Relaxed structures: Fm-3m Li2O(111) on F-43m CuI(111)A

7 cells of Li2O(111) on 4 of CuI(111)A, with [12-3] along [10-1]; the film is strained by −0.9% and −0.9% in the plane and +0.6% along its normal. The learned potential PET-MAD placed the film on the substrate, for up to three pairs of terminations. DFT then relaxed up to 6 Å on each side of the interface, with the rest of the substrate held and the rest of the film rigid, and the same atoms of each slab alone.

The interface (28 Cu, 28 I, 98 Li and 49 O atoms), relaxed in r2SCAN+rVV10:
203
Lattice="8.4643 0 0 -4.2321 7.3303 0 0 0 53.76" pbc="T T F"
I 0.008 2.386 6.517
I -2.155 6.129 6.528
I 2.17 6.13 6.532
I 4.241 2.437 6.559
Cu 4.242 0.013 7.43
Cu 2.15 3.647 7.434
Cu 6.337 3.643 7.435
Cu 0.01 4.877 7.495
Cu 0.01 0 7.559
I -0.001 0.001 10.114
I 4.23 0.01 10.069
I 2.123 3.66 10.068
I 6.338 3.66 10.068
Cu 2.116 1.222 10.913
Cu 6.348 1.222 10.913
Cu 0 4.887 10.913
Cu 4.232 4.887 10.913
I 2.116 1.222 13.505
I 6.348 1.222 13.505
I 0 4.887 13.505
I 4.232 4.887 13.505
Cu 0 2.443 14.369
Cu 4.232 2.443 14.369
Cu -2.116 6.109 14.369
Cu 2.116 6.109 14.369
I 0 2.443 16.96
I 4.232 2.443 16.96
I -2.116 6.109 16.96
I 2.116 6.109 16.96
Cu 0 0 17.824
Cu 4.232 0 17.824
Cu -2.116 3.665 17.824
Cu 2.116 3.665 17.824
I 0 0 20.416
I 4.232 0 20.416
I -2.116 3.665 20.416
I 2.116 3.665 20.416
Cu 2.116 1.222 21.28
Cu 6.348 1.222 21.28
Cu 0 4.887 21.28
Cu 4.232 4.887 21.28
I 6.342 1.21 23.872
I 2.069 1.281 23.859
I -0.028 4.881 23.856
I 4.174 4.919 23.855
Cu 4.231 2.473 24.718
Cu -2.144 6.159 24.658
Cu -0.105 2.506 24.894
Cu 2.003 6.128 24.862
Cu -1.819 3.461 26.931
Cu 0.19 7.122 26.95
I -2.046 5.974 27.244
I 4.344 2.341 27.308
I 0.286 2.188 27.405
I 2.375 5.967 27.388
Cu 2.024 3.703 28.616
Li -0.36 0.811 30.103
Li 2.74 1.712 30.114
Li 5.719 2.909 30.125
Li 0.051 4.003 30.103
Li 3.413 5.146 30.144
Li 0.878 7.114 30.114
Li -2.156 6.064 30.155
O 2.095 3.615 30.553
O 1.482 0.475 30.827
O 4.5 1.504 30.829
O -0.965 2.577 30.835
O 5.105 4.673 30.835
O -0.348 5.705 30.832
O 2.697 6.766 30.846
Li 0.852 2.212 31.395
Li 3.913 3.259 31.406
Li 1.468 5.373 31.402
Li 3.307 0.094 31.5
Li 6.312 1.17 31.474
Li -1.591 4.319 31.514
Li 4.52 6.451 31.511
Li 1.487 0.496 32.794
Li 4.499 1.525 32.786
Li -0.942 2.566 32.786
Li 2.079 3.616 32.823
Li 5.082 4.667 32.799
Li -0.331 5.697 32.796
Li 2.677 6.755 32.788
O 0.883 2.237 33.431
O 3.873 3.272 33.432
O 1.479 5.342 33.434
O 3.293 0.124 33.468
O 6.31 1.174 33.468
O -1.556 4.314 33.471
O 4.499 6.417 33.471
Li -0.341 0.825 34.111
Li 2.691 1.867 34.117
Li 5.707 2.917 34.112
Li 0.256 3.963 34.116
Li 3.288 5.022 34.118
Li -2.154 6.062 34.117
Li 0.87 7.109 34.112
Li 3.288 0.127 35.435
Li 6.31 1.174 35.435
Li 0.869 2.221 35.435
Li 3.892 3.269 35.435
Li -1.549 4.316 35.435
Li 1.474 5.363 35.435
Li 4.497 6.41 35.435
O -0.34 0.825 36.098
O 2.683 1.872 36.098
O 5.706 2.92 36.098
O 0.265 3.967 36.098
O 3.287 5.014 36.098
O -2.154 6.061 36.098
O 0.869 7.108 36.098
Li 1.474 0.476 36.76
Li 4.497 1.523 36.76
Li -0.945 2.571 36.76
Li 2.078 3.618 36.76
Li 5.101 4.665 36.76
Li -0.34 5.712 36.76
Li 2.683 6.759 36.76
Li -0.34 0.825 38.086
Li 2.683 1.872 38.086
Li 5.706 2.92 38.086
Li 0.265 3.967 38.086
Li 3.287 5.014 38.086
Li -2.154 6.061 38.086
Li 0.869 7.108 38.086
O 1.474 0.476 38.748
O 4.497 1.523 38.748
O -0.945 2.571 38.748
O 2.078 3.618 38.748
O 5.101 4.665 38.748
O -0.34 5.712 38.748
O 2.683 6.759 38.748
Li 3.288 0.127 39.411
Li 6.31 1.174 39.411
Li 0.869 2.221 39.411
Li 3.892 3.269 39.411
Li -1.549 4.316 39.411
Li 1.474 5.363 39.411
Li 4.497 6.41 39.411
Li 1.474 0.476 40.736
Li 4.497 1.523 40.736
Li -0.945 2.571 40.736
Li 2.078 3.618 40.736
Li 5.101 4.665 40.736
Li -0.34 5.712 40.736
Li 2.683 6.759 40.736
O 3.288 0.127 41.398
O 6.31 1.174 41.398
O 0.869 2.221 41.398
O 3.892 3.269 41.398
O -1.549 4.316 41.398
O 1.474 5.363 41.398
O 4.497 6.41 41.398
Li -0.34 0.825 42.061
Li 2.683 1.872 42.061
Li 5.706 2.92 42.061
Li 0.265 3.967 42.061
Li 3.287 5.014 42.061
Li -2.154 6.061 42.061
Li 0.869 7.108 42.061
Li 3.288 0.126 43.37
Li 6.311 1.173 43.37
Li 0.87 2.22 43.37
Li 3.893 3.267 43.37
Li -1.548 4.315 43.37
Li 1.475 5.362 43.37
Li 4.498 6.409 43.37
O -0.335 0.824 44.019
O 2.688 1.871 44.019
O 5.711 2.918 44.019
O 0.269 3.966 44.019
O 3.292 5.013 44.019
O -2.149 6.06 44.019
O 0.874 7.107 44.019
Li 1.473 0.474 44.681
Li 4.496 1.521 44.681
Li -0.945 2.568 44.681
Li 2.078 3.616 44.681
Li 5.101 4.663 44.681
Li -0.341 5.71 44.681
Li 2.682 6.757 44.681
Li -0.336 0.826 45.997
Li 2.687 1.873 45.997
Li 5.71 2.921 45.997
Li 0.268 3.968 45.997
Li 3.291 5.015 45.997
Li -2.15 6.062 45.997
Li 0.873 7.109 45.997
O 1.476 0.475 46.66
O 4.499 1.523 46.66
O -0.942 2.57 46.66
O 2.081 3.617 46.66
O 5.104 4.664 46.66
O -0.337 5.711 46.66
O 2.686 6.759 46.66
Li 3.288 0.126 47.294
Li 6.311 1.173 47.294
Li 0.87 2.22 47.294
Li 3.892 3.267 47.294
Li -1.549 4.314 47.294
Li 1.474 5.362 47.294
Li 4.497 6.409 47.294

The strained slab of Fm-3m Li2O(111) alone (98 Li and 49 O atoms), relaxed in r2SCAN+rVV10:
147
Lattice="8.4643 0 0 -4.2321 7.3303 0 0 0 30.24" pbc="T T F"
Li -0.342 0.825 6.554
Li 2.681 1.873 6.554
Li 5.704 2.92 6.554
Li 0.262 3.967 6.554
Li 3.285 5.014 6.554
Li -2.156 6.061 6.554
Li 0.867 7.109 6.554
O 1.472 0.476 7.186
O 4.495 1.524 7.186
O -0.947 2.571 7.186
O 2.076 3.618 7.186
O 5.099 4.665 7.186
O -0.342 5.712 7.186
O 2.681 6.76 7.186
Li 3.285 0.128 7.853
Li 6.308 1.175 7.853
Li 0.867 2.222 7.853
Li 3.89 3.269 7.853
Li -1.552 4.316 7.853
Li 1.471 5.364 7.853
Li 4.494 6.411 7.853
Li 1.471 0.477 9.173
Li 4.494 1.524 9.173
Li -0.947 2.571 9.173
Li 2.076 3.619 9.173
Li 5.099 4.666 9.173
Li -0.342 5.713 9.173
Li 2.681 6.76 9.173
O 3.285 0.128 9.832
O 6.308 1.175 9.832
O 0.867 2.223 9.832
O 3.89 3.27 9.832
O -1.551 4.317 9.832
O 1.472 5.364 9.832
O 4.495 6.411 9.832
Li -0.343 0.826 10.493
Li 2.68 1.874 10.493
Li 5.703 2.921 10.493
Li 0.262 3.968 10.493
Li 3.285 5.015 10.493
Li -2.156 6.062 10.493
Li 0.867 7.109 10.493
Li 3.285 0.129 11.806
Li 6.308 1.176 11.806
Li 0.867 2.223 11.806
Li 3.89 3.271 11.806
Li -1.552 4.318 11.806
Li 1.471 5.365 11.806
Li 4.494 6.412 11.806
O -0.342 0.827 12.468
O 2.681 1.874 12.468
O 5.704 2.921 12.468
O 0.262 3.969 12.468
O 3.285 5.016 12.468
O -2.156 6.063 12.468
O 0.867 7.11 12.468
Li 1.471 0.478 13.131
Li 4.494 1.525 13.131
Li -0.947 2.572 13.131
Li 2.076 3.62 13.131
Li 5.099 4.667 13.131
Li -0.342 5.714 13.131
Li 2.681 6.761 13.131
Li -0.342 0.827 14.456
Li 2.681 1.874 14.456
Li 5.704 2.921 14.456
Li 0.262 3.969 14.456
Li 3.285 5.016 14.456
Li -2.156 6.063 14.456
Li 0.867 7.11 14.456
O 1.471 0.478 15.119
O 4.494 1.525 15.119
O -0.947 2.572 15.119
O 2.076 3.62 15.119
O 5.099 4.667 15.119
O -0.342 5.714 15.119
O 2.681 6.761 15.119
Li 3.285 0.129 15.781
Li 6.308 1.176 15.781
Li 0.867 2.223 15.781
Li 3.89 3.271 15.781
Li -1.552 4.318 15.781
Li 1.471 5.365 15.781
Li 4.494 6.412 15.781
Li 1.471 0.478 17.106
Li 4.494 1.525 17.106
Li -0.947 2.572 17.106
Li 2.076 3.62 17.106
Li 5.099 4.667 17.106
Li -0.342 5.714 17.106
Li 2.681 6.761 17.106
O 3.285 0.129 17.769
O 6.308 1.176 17.769
O 0.867 2.223 17.769
O 3.89 3.271 17.769
O -1.552 4.318 17.769
O 1.471 5.365 17.769
O 4.494 6.412 17.769
Li -0.342 0.827 18.431
Li 2.681 1.874 18.431
Li 5.704 2.921 18.431
Li 0.262 3.969 18.431
Li 3.285 5.016 18.431
Li -2.156 6.063 18.431
Li 0.867 7.11 18.431
Li 3.286 0.128 19.74
Li 6.309 1.175 19.74
Li 0.868 2.222 19.74
Li 3.891 3.269 19.74
Li -1.551 4.316 19.74
Li 1.472 5.364 19.74
Li 4.495 6.411 19.74
O -0.338 0.826 20.389
O 2.686 1.873 20.389
O 5.708 2.92 20.389
O 0.267 3.967 20.389
O 3.29 5.015 20.389
O -2.151 6.062 20.389
O 0.872 7.109 20.389
Li 1.471 0.476 21.051
Li 4.494 1.523 21.051
Li -0.948 2.57 21.051
Li 2.075 3.618 21.051
Li 5.098 4.665 21.051
Li -0.343 5.712 21.051
Li 2.68 6.759 21.051
Li -0.339 0.828 22.368
Li 2.684 1.875 22.368
Li 5.707 2.923 22.368
Li 0.266 3.97 22.368
Li 3.289 5.017 22.368
Li -2.152 6.064 22.368
Li 0.87 7.111 22.368
O 1.474 0.477 23.03
O 4.497 1.525 23.03
O -0.944 2.572 23.03
O 2.079 3.619 23.03
O 5.102 4.666 23.03
O -0.34 5.713 23.03
O 2.683 6.761 23.03
Li 3.285 0.128 23.664
Li 6.309 1.175 23.664
Li 0.867 2.222 23.664
Li 3.89 3.269 23.664
Li -1.551 4.316 23.664
Li 1.472 5.364 23.664
Li 4.495 6.411 23.664

The interface (28 Cu, 28 I, 98 Li and 49 O atoms), relaxed in r2SCAN+rVV10:
203
Lattice="8.4643 0 0 -4.2321 7.3303 0 0 0 57.6" pbc="T T F"
I 4.236 2.362 6.861
I -2.043 6.137 6.872
I 2.057 6.149 6.862
Cu 0.008 7.326 7.904
Cu 2.944 4.139 8.119
Cu 5.535 4.125 8.124
Cu 4.237 6.387 8.121
I 0.004 0.03 10.487
I 4.235 -0.001 10.47
I -2.086 3.651 10.489
I 2.096 3.652 10.486
Cu 2.148 1.207 11.325
Cu 6.328 1.204 11.324
Cu 0.007 4.917 11.326
Cu 4.24 4.886 11.267
I 2.116 1.222 13.909
I 6.348 1.222 13.909
I 0 4.887 13.909
I 4.232 4.887 13.909
Cu 0 2.443 14.773
Cu 4.232 2.443 14.773
Cu -2.116 6.109 14.773
Cu 2.116 6.109 14.773
I 0 2.443 17.364
I 4.232 2.443 17.364
I -2.116 6.109 17.364
I 2.116 6.109 17.364
Cu 0 0 18.228
Cu 4.232 0 18.228
Cu -2.116 3.665 18.228
Cu 2.116 3.665 18.228
I 0 0 20.82
I 4.232 0 20.82
I -2.116 3.665 20.82
I 2.116 3.665 20.82
Cu 2.116 1.222 21.684
Cu 6.348 1.222 21.684
Cu 0 4.887 21.684
Cu 4.232 4.887 21.684
I 2.116 1.222 24.275
I 6.348 1.222 24.275
I 0 4.887 24.275
I 4.232 4.887 24.275
Cu 0.022 2.362 25.287
Cu 2.2 6.129 25.283
Cu 4.301 2.411 25.401
Cu -2.05 6.066 25.357
Cu 3.602 0.353 26.903
Cu 7.86 0.351 26.907
Cu 5.744 4.032 26.925
I -0.584 2.809 27.742
I 1.499 6.452 27.729
I -2.745 6.473 27.843
I 3.692 2.76 27.881
Cu 1.538 4.012 28.69
I 1.694 4.008 31.132
Li 4.785 0.161 33.619
Li -0.651 1.228 33.62
Li 2.364 2.262 33.602
Li 5.377 3.316 33.62
Li -0.06 4.361 33.602
Li 2.97 5.411 33.603
Li -2.473 6.455 33.636
O 1.154 0.869 34.273
O 4.178 1.915 34.268
O -1.266 2.964 34.27
O 1.759 4.012 34.323
O 4.782 5.059 34.271
O -0.661 6.107 34.272
O 2.364 7.154 34.268
Li 2.97 0.527 34.93
Li 5.99 1.567 34.926
Li 0.551 2.619 34.941
Li 3.568 3.662 34.94
Li -1.865 4.705 34.93
Li 1.154 5.752 34.941
Li 4.17 6.803 34.929
Li 1.154 0.868 36.257
Li 4.18 1.917 36.258
Li -1.266 2.963 36.258
Li 1.759 4.012 36.278
Li 4.784 5.06 36.257
Li -0.661 6.108 36.257
Li 2.363 7.155 36.258
O 2.968 0.522 36.926
O 5.991 1.568 36.925
O 0.548 2.614 36.932
O 3.575 3.662 36.931
O -1.869 4.71 36.926
O 1.153 5.76 36.932
O 4.177 6.804 36.925
Li 4.781 0.172 37.587
Li -0.66 1.219 37.586
Li 2.364 2.263 37.587
Li 5.386 3.314 37.587
Li -0.059 4.362 37.587
Li 2.97 5.41 37.587
Li -2.474 6.455 37.586
Li 2.968 0.521 38.91
Li 5.991 1.569 38.91
Li 0.55 2.616 38.91
Li 3.573 3.663 38.91
Li -1.869 4.71 38.91
Li 1.154 5.757 38.91
Li 4.177 6.804 38.91
O 4.782 0.172 39.572
O -0.659 1.22 39.572
O 2.363 2.267 39.572
O 5.386 3.314 39.572
O -0.055 4.361 39.572
O 2.968 5.408 39.572
O -2.473 6.455 39.572
Li 1.154 0.871 40.235
Li 4.177 1.918 40.235
Li -1.264 2.965 40.235
Li 1.759 4.012 40.235
Li 4.782 5.059 40.235
Li -0.66 6.106 40.235
Li 2.363 7.154 40.235
Li 4.782 0.172 41.56
Li -0.659 1.22 41.56
Li 2.363 2.267 41.56
Li 5.386 3.314 41.56
Li -0.055 4.361 41.56
Li 2.968 5.408 41.56
Li -2.473 6.455 41.56
O 1.154 0.871 42.223
O 4.177 1.918 42.223
O -1.264 2.965 42.223
O 1.759 4.012 42.223
O 4.782 5.059 42.223
O -0.66 6.106 42.223
O 2.363 7.154 42.223
Li 2.968 0.521 42.885
Li 5.991 1.569 42.885
Li 0.55 2.616 42.885
Li 3.573 3.663 42.885
Li -1.869 4.71 42.885
Li 1.154 5.757 42.885
Li 4.177 6.804 42.885
Li 1.154 0.871 44.21
Li 4.177 1.918 44.21
Li -1.264 2.965 44.21
Li 1.759 4.012 44.21
Li 4.782 5.059 44.21
Li -0.66 6.106 44.21
Li 2.363 7.154 44.21
O 2.968 0.521 44.873
O 5.991 1.569 44.873
O 0.55 2.616 44.873
O 3.573 3.663 44.873
O -1.869 4.71 44.873
O 1.154 5.757 44.873
O 4.177 6.804 44.873
Li 4.782 0.172 45.535
Li -0.659 1.22 45.535
Li 2.363 2.267 45.535
Li 5.386 3.314 45.535
Li -0.055 4.361 45.535
Li 2.968 5.408 45.535
Li -2.473 6.455 45.535
Li 2.969 0.52 46.844
Li 5.992 1.567 46.844
Li 0.551 2.615 46.844
Li 3.574 3.662 46.844
Li -1.868 4.709 46.844
Li 1.155 5.756 46.844
Li 4.178 6.803 46.844
O 4.787 0.171 47.493
O -0.655 1.218 47.493
O 2.368 2.265 47.493
O 5.391 3.313 47.493
O -0.05 4.36 47.493
O 2.973 5.407 47.493
O -2.468 6.454 47.493
Li 1.154 0.869 48.155
Li 4.177 1.916 48.155
Li -1.265 2.963 48.155
Li 1.758 4.01 48.155
Li 4.781 5.057 48.155
Li -0.66 6.104 48.155
Li 2.363 7.152 48.155
Li 4.786 0.173 49.472
Li -0.656 1.221 49.472
Li 2.367 2.268 49.472
Li 5.39 3.315 49.472
Li -0.051 4.362 49.472
Li 2.972 5.409 49.472
Li -2.47 6.457 49.472
O 1.157 0.87 50.134
O 4.18 1.917 50.134
O -1.261 2.964 50.134
O 1.762 4.011 50.134
O 4.785 5.059 50.134
O -0.657 6.106 50.134
O 2.366 7.153 50.134
Li 2.968 0.52 50.768
Li 5.991 1.567 50.768
Li 0.55 2.615 50.768
Li 3.573 3.662 50.768
Li -1.868 4.709 50.768
Li 1.155 5.756 50.768
Li 4.178 6.803 50.768
